Relaxed surfaces of Sc5Sn3 (P63/mcm)

Miller indices refer to the conventional cell with roughly a = 8.4 Å, c = 6.1 Å. A slab's termination, or an adsorbate's site, needn't be the most stable one. Unless it was free, the lattice is the bulk crystal's, which may come from another functional.

A (11-22) slab (50 Sc and 30 Sn atoms), relaxed in r2SCAN+rVV10:
80
Lattice="10.3613 0 0 0 14.5491 0 0 0 26.1534" pbc="T T F"
Sn 7.197 0 7.51
Sn 6.372 4.435 7.824
Sn 6.372 10.114 7.824
Sc 2.041 1.738 7.872
Sc 2.041 12.811 7.872
Sc 8.568 2.512 8.023
Sc 8.568 12.037 8.023
Sc 3.505 4.742 8.106
Sc 3.505 9.807 8.106
Sn 0.585 4.369 8.246
Sn 0.585 10.18 8.246
Sc 6.414 7.275 8.309
Sc 0.711 7.275 8.581
Sn 10.247 0 8.703
Sc 5.328 1.735 8.886
Sc 5.328 12.814 8.886
Sn 3.616 7.275 9.651
Sc 8.769 5.485 9.954
Sc 8.769 9.064 9.954
Sn 3.122 2.881 10.413
Sn 3.122 11.668 10.413
Sc 2.864 0 10.635
Sc 7.802 0 10.628
Sc 0.135 2.4 10.558
Sc 5.299 4.911 10.621
Sc 5.299 9.639 10.621
Sc 0.135 12.149 10.558
Sn 7.54 2.868 10.864
Sn 7.54 11.681 10.864
Sc 1.862 5.524 11.256
Sc 1.862 9.025 11.256
Sn 6.958 7.275 11.362
Sn 0.309 0 12.332
Sc 5.425 1.721 12.464
Sc 5.425 12.828 12.464
Sn 10.055 4.398 12.797
Sn 10.055 10.151 12.797
Sc 9.778 7.275 12.945
Sc 1.922 2.424 13.077
Sc 7.103 4.833 13.077
Sc 7.103 9.716 13.077
Sc 1.922 12.125 13.077
Sc 4.428 7.275 13.208
Sn 4.151 4.398 13.357
Sn 4.151 10.151 13.357
Sc 8.78 1.721 13.689
Sc 8.78 12.828 13.689
Sn 3.536 0 13.821
Sn 7.248 7.275 14.791
Sc 1.983 5.524 14.898
Sc 1.983 9.025 14.898
Sn 6.666 2.868 15.289
Sn 6.666 11.681 15.289
Sc 0.98 0 15.518
Sc 6.404 0 15.525
Sc 8.907 4.911 15.532
Sc 8.907 9.639 15.532
Sc 3.71 2.4 15.595
Sc 3.71 12.149 15.595
Sn 0.723 2.881 15.741
Sn 0.723 11.668 15.741
Sc 5.437 5.485 16.199
Sc 5.437 9.064 16.199
Sn 0.229 7.275 16.503
Sc 8.878 1.735 17.267
Sc 8.878 12.814 17.267
Sn 3.958 0 17.45
Sc 3.134 7.275 17.573
Sc 7.792 7.275 17.845
Sn 3.26 4.369 17.907
Sn 3.26 10.18 17.907
Sc 0.34 4.742 18.048
Sc 0.34 9.807 18.048
Sc 5.638 2.512 18.13
Sc 5.638 12.037 18.13
Sc 1.803 1.738 18.281
Sn 7.834 4.435 18.33
Sn 7.834 10.114 18.33
Sc 1.803 12.811 18.281
Sn 7.009 0 18.643

A (10-10) slab (20 Sc and 12 Sn atoms), relaxed in r2SCAN+rVV10 with the first 12 atoms held:
32
Lattice="6.0661 0 0 0 8.3999 0 0 0 27.725" pbc="T T F"
Sc 4.55 3.205 11.276
Sc 1.517 5.195 11.276
Sn 4.55 0.889 13
Sc 1.517 2.209 13
Sc 4.55 6.191 13
Sn 1.517 7.511 13
Sc 4.55 3.205 14.725
Sc 1.517 5.195 14.725
Sc 0 0 15.425
Sc 3.033 0 15.425
Sn 1.517 2.545 15.868
Sn 4.55 5.855 15.868
Sc 1.517 1.194 7.672
Sc 4.55 7.206 7.672
Sc 0 4.2 8.201
Sc 3.033 4.2 8.201
Sn 4.55 1.623 8.285
Sn 1.517 6.777 8.285
Sn 1.517 2.572 10.203
Sn 4.55 5.828 10.203
Sc 0 0 10.5
Sc 3.033 0 10.5
Sn 4.55 1.632 17.503
Sn 1.517 6.768 17.503
Sc 0 4.2 17.9
Sc 3.033 4.2 17.9
Sc 1.517 1.063 18.39
Sc 4.55 7.337 18.39
Sc 4.55 2.473 20.307
Sc 1.517 5.927 20.307
Sn 1.517 3.049 20.37
Sn 4.55 5.351 20.37

A (21-31) slab (50 Sc and 30 Sn atoms), relaxed in r2SCAN+rVV10:
80
Lattice="10.3613 0 0 3.698 14.2855 0 0 0 26.6994" pbc="T T F"
Sn 8.818 13.003 7.535
Sc 6.941 3.128 7.633
Sc 5.367 8.59 7.942
Sc 10.548 2.56 7.954
Sn 8.357 8.544 8.12
Sn 11.553 5.35 8.16
Sn 5.658 5.68 8.283
Sc 2.568 0.084 8.428
Sc 7.917 0.096 8.376
Sn 2.49 9.023 8.408
Sc 10.533 10.787 8.424
Sc 3.402 3.582 8.702
Sc 8.613 5.529 8.659
Sc 7.077 11.007 9.043
Sc 3.763 11.831 8.957
Sn 5.27 1.337 9.152
Sc 10.576 7.584 9.81
Sn 8.581 2.78 10.015
Sc 3.555 6.695 10.118
Sc 8.93 12.942 10.54
Sn 4.836 9.669 10.696
Sn 11.918 12.652 10.666
Sc 10.453 0.694 10.76
Sc 11.374 4.193 10.837
Sc 6.051 4.318 10.857
Sc 6.998 7.766 10.864
Sn 5.944 13.025 10.949
Sn 9.24 10.041 10.994
Sc 12.208 9.754 11.298
Sc 3.465 1.735 11.448
Sc 6.944 0.916 11.647
Sn 8.891 5.758 11.677
Sn 12.112 6.978 12.407
Sc 3.746 11.763 12.543
Sc 7.174 10.878 12.823
Sc 8.73 2.991 12.962
Sn 1.329 2.571 13.211
Sc 3.603 4.908 13.184
Sc 4.603 8.415 13.299
Sn 8.447 13.926 13.284
Sn 5.759 3.004 13.415
Sc 9.603 8.515 13.4
Sn 9.179 0.073 13.488
Sc 10.603 12.022 13.516
Sc 5.476 13.939 13.737
Sc 7.032 6.052 13.876
Sc 10.46 5.167 14.156
Sn 12.455 9.952 14.292
Sn 5.315 11.172 15.022
Sc 3.564 1.728 15.052
Sc 7.043 0.909 15.252
Sc 1.998 7.176 15.401
Sn 4.966 6.889 15.706
Sn 8.262 3.905 15.75
Sc 7.208 9.163 15.835
Sc 8.155 12.612 15.842
Sc 10.417 1.95 15.94
Sc 13.193 12.736 15.862
Sn 2.288 4.277 16.034
Sn 9.369 7.261 16.003
Sc 5.275 3.988 16.16
Sc 10.65 10.235 16.581
Sn 5.625 14.149 16.684
Sc 3.63 9.345 16.889
Sn 5.238 1.307 17.547
Sc 10.443 5.099 17.743
Sc 7.129 5.923 17.657
Sc 5.593 11.401 18.041
Sc 10.804 13.348 17.997
Sc 2.591 2.549 18.324
Sc 7.94 2.56 18.271
Sc 3.673 6.142 18.275
Sn 11.716 7.907 18.291
Sn 8.548 11.25 18.417
Sn 13.014 11.58 18.539
Sn 5.849 8.385 18.579
Sc 10.322 0.084 18.745
Sc 8.839 8.34 18.757
Sc 7.265 13.802 19.066
Sn 5.388 3.926 19.164

A (10-12) slab (40 Sc and 24 Sn atoms), relaxed in r2SCAN+rVV10:
64
Lattice="8.3999 0 0 0 15.763 0 0 0 25.5052" pbc="T T F"
Sn 1.549 5.457 7.425
Sn 2.651 13.339 7.425
Sc 0.09 7.864 8.03
Sc 4.11 15.746 8.03
Sc 7.441 4.488 8.233
Sc 5.159 12.369 8.233
Sn 5.097 2.824 8.384
Sn 7.502 10.705 8.384
Sc 2.082 3.014 8.795
Sc 2.118 10.896 8.795
Sc 4.101 5.629 8.877
Sc 0.099 13.511 8.877
Sc 7.356 1.373 9.528
Sc 5.243 9.255 9.528
Sn 1.626 0.283 9.611
Sn 2.574 8.164 9.611
Sn 6.685 6.697 10.056
Sn 5.915 14.578 10.056
Sc 1.001 5.699 10.685
Sc 3.199 13.581 10.685
Sc 4.227 1.252 10.861
Sc 8.373 9.134 10.861
Sn 3.312 4.092 11.374
Sc 6.364 4.086 11.399
Sn 0.888 11.973 11.374
Sc 6.235 11.968 11.399
Sc 4.225 6.916 11.778
Sc 8.375 14.797 11.778
Sc 1.003 2.485 12.05
Sc 3.197 10.367 12.05
Sn 6.742 1.453 12.528
Sn 5.858 9.334 12.528
Sn 2.542 0.004 12.977
Sn 1.658 7.885 12.977
Sc 7.397 6.852 13.455
Sc 5.203 14.734 13.455
Sc 4.175 2.422 13.728
Sc 0.025 10.304 13.728
Sn 5.088 5.246 14.131
Sc 2.035 5.252 14.106
Sc 2.165 13.133 14.106
Sn 7.512 13.128 14.131
Sc 0.027 0.204 14.645
Sc 4.173 8.086 14.645
Sc 7.399 3.638 14.821
Sc 5.201 11.52 14.821
Sn 1.715 2.641 15.45
Sn 2.485 10.523 15.45
Sn 5.826 1.173 15.895
Sn 6.774 9.055 15.895
Sc 3.157 0.083 15.977
Sc 1.043 7.964 15.977
Sc 4.299 3.709 16.629
Sc 8.301 11.59 16.629
Sc 6.318 6.323 16.71
Sc 6.282 14.205 16.71
Sn 3.303 6.514 17.122
Sn 0.897 14.396 17.122
Sc 0.959 4.85 17.272
Sc 3.241 12.732 17.272
Sc 8.31 1.473 17.475
Sc 4.29 9.355 17.475
Sn 6.851 3.881 18.081
Sn 5.749 11.762 18.081

A (21-30) slab (40 Sc and 24 Sn atoms), relaxed in r2SCAN+rVV10:
64
Lattice="6.0661 0 0 0 22.2241 0 0 0 24.8948" pbc="T T F"
Sn 4.55 0.669 7.534
Sn 4.55 18.407 7.51
Sc 4.55 10.223 7.692
Sn 1.517 11.018 7.926
Sc 3.106 3.178 7.99
Sc 5.993 3.178 7.99
Sc 4.55 15.627 8.037
Sc 4.55 6.163 8.362
Sc 1.517 17.384 8.412
Sn 4.55 12.873 8.622
Sn 1.517 5.527 8.827
Sc 3.079 20.602 8.813
Sc 6.021 20.602 8.813
Sc 1.517 8.404 9.038
Sc 1.517 13.948 8.985
Sn 1.517 0.918 9.064
Sn 4.55 8.534 10.014
Sn 4.55 4.039 10.394
Sc 4.55 17.792 10.394
Sc 4.55 1.194 10.541
Sc 0.007 11.123 10.571
Sc 3.026 11.123 10.571
Sn 1.517 18.991 10.83
Sc 1.517 3.104 11.087
Sc 4.55 14.355 11.063
Sc 3.035 6.356 11.441
Sc 6.065 6.356 11.441
Sn 4.55 20.676 11.424
Sc 1.517 16.268 11.706
Sc 1.517 21.946 11.723
Sn 1.517 8.9 11.937
Sn 1.517 13.402 11.86
Sn 4.55 11.997 13.035
Sn 4.55 16.499 12.958
Sc 4.55 3.453 13.172
Sc 4.55 9.131 13.189
Sn 1.517 4.723 13.471
Sc 0.001 19.043 13.454
Sc 3.032 19.043 13.454
Sc 4.55 0.071 13.808
Sc 1.517 11.044 13.832
Sn 4.55 6.408 14.065
Sc 3.04 14.276 14.324
Sc 6.059 14.276 14.324
Sc 1.517 1.981 14.354
Sc 1.517 7.607 14.501
Sn 1.517 21.36 14.5
Sn 1.517 16.865 14.881
Sn 4.55 2.257 15.831
Sc 4.55 11.451 15.91
Sc 4.55 16.995 15.857
Sc 0.045 4.797 16.082
Sc 2.988 4.797 16.082
Sn 4.55 19.872 16.068
Sn 1.517 12.526 16.273
Sc 4.55 8.015 16.483
Sc 1.517 19.236 16.533
Sc 1.517 9.772 16.858
Sc 0.073 22.221 16.905
Sc 2.96 22.221 16.905
Sn 4.55 14.381 16.968
Sc 1.517 15.176 17.203
Sn 1.517 2.506 17.361
Sn 1.517 6.992 17.385

A (21-32) slab (60 Sc and 36 Sn atoms), relaxed in r2SCAN+rVV10:
96
Lattice="10.3613 0 0 3.2583 17.5617 0 0 0 26.4435" pbc="T T F"
Sc 5.034 8.042 7.478
Sn 4.77 11.151 7.524
Sc 6.875 16.98 7.541
Sn 2.014 7.704 7.717
Sc 6.574 0.53 7.854
Sn 7.912 7.879 7.935
Sc 6.686 13.324 8.039
Sn 9.025 15.145 8.158
Sc 4.249 2.857 8.312
Sc 9.036 2.918 8.351
Sc 10.179 6.059 8.634
Sc 10.118 9.703 8.644
Sn 4.583 15.415 8.592
Sn 12.1 11.949 8.673
Sc 12.015 14.895 8.673
Sc 6.611 5.283 8.794
Sn 8.967 0.278 9.431
Sn 1.441 3.643 9.366
Sc 1.589 0.684 9.462
Sc 3.375 9.598 9.514
Sc 3.366 5.897 9.706
Sc 6.691 10.433 9.651
Sn 4.524 0.578 10.066
Sc 9.22 12.902 10.087
Sc 4.149 12.944 10.19
Sn 5.518 7.718 10.413
Sc 6.682 2.381 10.679
Sn 11.478 7.944 10.679
Sc 6.596 15.392 10.712
Sn 8.581 4.577 10.783
Sc 10.069 16.282 10.78
Sc 8.513 7.542 10.871
Sc 10.217 2.12 11.49
Sc 11.805 10.839 11.476
Sn 11.733 13.873 11.518
Sc 3.293 3.086 11.645
Sn 8.858 10.414 11.573
Sc 3.2 16.107 11.687
Sn 4.41 10.713 12.062
Sc 5.727 5.486 12.207
Sc 11.114 5.509 12.222
Sn 2.093 0.342 12.429
Sc 6.612 12.501 12.592
Sn 8.024 0.608 12.819
Sc 3.168 7.928 12.769
Sn 8.481 14.692 12.774
Sc 5.065 0.114 12.911
Sc 6.617 8.864 12.906
Sc 8.408 3.5 13.533
Sc 10.115 12.311 13.537
Sn 5.449 3.006 13.625
Sn 8.25 6.483 13.669
Sc 3.202 13.247 13.674
Sc 10.119 8.674 13.852
Sn 1.019 3.271 14.014
Sc 5.618 15.666 14.221
Sc 11.005 15.689 14.236
Sn 1.96 10.462 14.381
Sc 10.18 0.528 14.799
Sc 3.17 5.068 14.756
Sn 4.998 7.302 14.925
Sn 7.874 10.761 14.871
Sc 3.256 1.493 14.953
Sc 4.927 10.336 14.967
Sc 8.219 13.634 15.573
Sc 6.663 4.893 15.664
Sc 10.135 5.783 15.732
Sn 8.151 16.598 15.66
Sc 6.791 1.233 15.764
Sn 5.253 13.231 15.765
Sn 11.213 13.457 16.031
Sc 2.221 8.231 16.253
Sn 8.949 3.035 16.377
Sc 7.512 8.274 16.356
Sc 3.004 15.278 16.737
Sc 10.04 10.742 16.793
Sc 2.995 11.577 16.93
Sc 1.523 2.93 16.981
Sn 4.506 3.335 17.013
Sn 4.929 17.532 17.078
Sc 10.121 15.892 17.65
Sc 4.717 6.28 17.771
Sn 4.631 9.226 17.771
Sc 6.613 11.472 17.8
Sc 6.552 15.116 17.81
Sn 1.787 5.76 17.852
Sc 4.437 0.696 18.092
Sc 9.224 0.757 18.132
Sn 7.707 6.03 18.286
Sc 10.046 7.851 18.404
Sn 8.82 13.296 18.509
Sc 6.899 3.083 18.589
Sn 4.356 13.471 18.727
Sc 9.857 4.195 18.902
Sn 11.961 10.024 18.919
Sc 11.697 13.133 18.965

A (10-10) slab (20 Sc and 12 Sn atoms), relaxed in r2SCAN+rVV10:
32
Lattice="6.0661 0 0 0 8.3999 0 0 0 27.909" pbc="T T F"
Sn 1.517 2.448 7.397
Sn 4.55 5.952 7.397
Sc 0 0 7.95
Sc 3.033 0 7.95
Sc 4.55 3.212 8.493
Sc 1.517 5.188 8.493
Sn 4.55 0.918 10.33
Sc 1.517 2.23 10.3
Sc 4.55 6.17 10.3
Sn 1.517 7.482 10.33
Sc 4.55 3.201 12.054
Sc 1.517 5.199 12.054
Sc 0 0 12.729
Sc 3.033 0 12.729
Sn 1.517 2.545 13.18
Sn 4.55 5.855 13.18
Sn 4.55 1.655 14.729
Sn 1.517 6.745 14.729
Sc 0 4.2 15.18
Sc 3.033 4.2 15.18
Sc 1.517 0.999 15.855
Sc 4.55 7.401 15.855
Sc 4.55 1.97 17.609
Sn 1.517 3.282 17.579
Sn 4.55 5.118 17.579
Sc 1.517 6.43 17.609
Sc 1.517 0.988 19.416
Sc 4.55 7.412 19.416
Sc 0 4.2 19.959
Sc 3.033 4.2 19.959
Sn 4.55 1.752 20.513
Sn 1.517 6.648 20.513

A (31-40) slab (60 Sc and 36 Sn atoms), relaxed in r2SCAN+rVV10 with the first 38 atoms held:
96
Lattice="6.0661 0 0 0 30.2863 0 0 0 27.3816" pbc="T T F"
Sn 4.55 17.226 11.485
Sn 4.55 29.402 11.544
Sc 0 19.803 11.667
Sc 3.033 19.803 11.667
Sc 4.55 23.082 11.756
Sc 1.517 0.397 11.861
Sn 4.55 12.779 11.971
Sc 1.517 25.014 12.235
Sc 4.55 9.932 12.444
Sn 1.517 22.166 12.708
Sc 4.55 4.262 12.818
Sc 1.517 11.864 12.923
Sc 0 15.143 13.012
Sc 3.033 15.143 13.012
Sn 1.517 5.544 13.135
Sn 1.517 17.719 13.194
Sn 4.55 25.38 13.503
Sn 4.55 7.27 13.562
Sc 0 27.957 13.684
Sc 3.033 27.957 13.684
Sc 4.55 0.949 13.774
Sc 1.517 8.551 13.879
Sn 4.55 20.933 13.989
Sc 1.517 2.882 14.252
Sc 4.55 18.086 14.462
Sn 1.517 0.034 14.725
Sc 4.55 12.416 14.835
Sc 1.517 20.018 14.94
Sc 0 23.297 15.03
Sc 3.033 23.297 15.03
Sn 1.517 13.698 15.152
Sn 1.517 25.873 15.211
Sn 4.55 3.248 15.52
Sn 4.55 15.424 15.579
Sc 0 5.824 15.702
Sc 3.033 5.824 15.702
Sc 4.55 9.103 15.792
Sc 1.517 16.705 15.896
Sn 4.55 0.995 7.516
Sc 3.102 3.531 7.759
Sc 5.997 3.531 7.759
Sc 4.55 6.539 7.887
Sn 4.55 26.767 7.888
Sn 1.517 5.981 8.348
Sc 1.517 8.871 8.448
Sc 4.55 24.026 8.654
Sc 4.55 18.539 8.914
Sc 1.517 25.834 8.868
Sn 1.517 19.454 9.045
Sc 3.078 29.099 8.96
Sc 6.021 29.099 8.96
Sn 1.517 1.372 9.07
Sn 4.55 9.125 9.163
Sn 4.55 21.315 9.505
Sc 0.006 11.646 9.684
Sc 3.027 11.646 9.684
Sc 1.517 22.455 9.785
Sc 4.55 14.799 9.872
Sn 4.55 4.617 10.052
Sc 1.517 16.948 10.362
Sc 4.55 1.787 10.459
Sn 1.517 14.086 10.492
Sc 4.55 26.416 10.808
Sc 1.517 3.741 10.867
Sc 0.004 7.025 10.921
Sc 3.03 7.025 10.921
Sn 1.517 27.666 11.11
Sn 1.517 9.584 11.246
Sn 4.55 29.014 16.095
Sc 1.517 11.041 16.243
Sc 4.55 26.153 16.346
Sn 1.517 8.216 16.642
Sc 1.517 28.23 16.795
Sc 4.55 20.637 16.909
Sc 0.003 1.144 17.092
Sc 3.03 1.144 17.092
Sn 1.517 21.799 17.191
Sn 1.517 3.784 17.418
Sn 4.55 11.462 17.622
Sn 4.55 23.641 17.644
Sc 0.045 14.018 17.734
Sc 2.988 14.018 17.734
Sc 4.55 17.27 17.821
Sc 1.517 24.592 17.796
Sc 1.517 19.089 18.05
Sc 4.55 4.074 18.309
Sn 4.55 6.925 18.251
Sc 1.517 6.301 18.811
Sn 1.517 16.345 18.811
Sc 0.072 9.32 18.933
Sc 2.962 9.32 18.933
Sc 4.55 29.155 19.01
Sn 1.517 11.848 19.189
Sn 1.517 29.638 19.204
Sn 4.55 1.661 19.76
Sc 1.517 2.117 19.844
